Relaxed crystal structures

Ni6Ga2B (Fm-3m), relaxed in PBE:
{"group": "Fm-3m", "cell": {"a": 7.373}, "sites": [["B", "4a", 0, 0, 0], ["Ga", "8c", 0.25, 0.25, 0.25], ["Ni", "24e", 0.2593, 0, 0]]}

Mo2Ni3Ga2B2 (Cmmm), relaxed in PBE:
{"group": "Cmmm", "cell": {"a": 3.023, "b": 22.075, "c": 3.111}, "sites": [["Ni", "2a", 0, 0, 0], ["Ga", "4j", 0, 0.4356, 0.5], ["Ni", "4i", 0, 0.1217, 0], ["Mo", "4j", 0, 0.3046, 0.5], ["B", "4i", 0, 0.2268, 0]]}

Mo4Ni3Ga2 (I4/mmm), relaxed in PBE:
{"group": "I4/mmm", "cell": {"a": 3.114, "c": 25.959}, "sites": [["Ni", "2a", 0, 0, 0], ["Ga", "4e", 0, 0, 0.447], ["Ni", "4e", 0, 0, 0.1027], ["Mo", "4e", 0, 0, 0.3387], ["Mo", "4e", 0, 0, 0.2186]]}

Cr2Ni3Ga2B2 (Cmmm), relaxed in PBE:
{"group": "Cmmm", "cell": {"a": 2.928, "b": 21.715, "c": 2.98}, "sites": [["Ni", "2a", 0, 0, 0], ["Ga", "4j", 0, 0.4324, 0.5], ["Ni", "4i", 0, 0.128, 0], ["Cr", "4j", 0, 0.2996, 0.5], ["B", "4i", 0, 0.2266, 0]]}

Ni2MoGa (I4/mmm), relaxed in PBE:
{"group": "I4/mmm", "cell": {"a": 3.886, "c": 6.849}, "sites": [["Ga", "2a", 0, 0, 0], ["Mo", "2b", 0, 0, 0.5], ["Ni", "4d", 0, 0.5, 0.25]]}

Nb3Co2Ni4Ga3 (P-3m1), relaxed in PBE:
{"group": "P-3m1", "cell": {"a": 4.228, "c": 10.368}, "sites": [["Ga", "1a", 0, 0, 0], ["Ga", "2d", "1/3", "2/3", 0.3368], ["Nb", "1b", 0, 0, 0.5], ["Nb", "2d", "1/3", "2/3", 0.8348], ["Ni", "2d", "1/3", "2/3", 0.091], ["Ni", "2d", "1/3", "2/3", 0.5911], ["Co", "2c", 0, 0, 0.248]]}

Nb3Co2Ni4Ga3 (P-3m1), no spin, relaxed in PBE:
{"group": "P-3m1", "cell": {"a": 4.219, "c": 10.374}, "sites": [["Ga", "1a", 0, 0, 0], ["Ga", "2d", "1/3", "2/3", 0.3364], ["Nb", "1b", 0, 0, 0.5], ["Nb", "2d", "1/3", "2/3", 0.8341], ["Ni", "2d", "1/3", "2/3", 0.0888], ["Ni", "2d", "1/3", "2/3", 0.5907], ["Co", "2c", 0, 0, 0.2501]]}

NbNiGa (Cmcm), relaxed in PBE:
{"group": "Cmcm", "cell": {"a": 4.906, "b": 8.634, "c": 8.047}, "sites": [["Nb", "8f", 0, 0.3343, 0.0634], ["Ga", "4a", 0, 0, 0], ["Ga", "4c", 0, 0.8169, 0.25], ["Ni", "8g", 0.2473, 0.5806, 0.25]]}

Nb2Ni3Ga (P63/mmc), relaxed in PBE:
{"group": "P6_3/mmc", "cell": {"a": 4.919, "c": 7.775}, "sites": [["Nb", "4f", "1/3", "2/3", 0.0578], ["Ni", "6h", 0.8283, 0.6566, 0.25], ["Ga", "2a", 0, 0, 0]]}
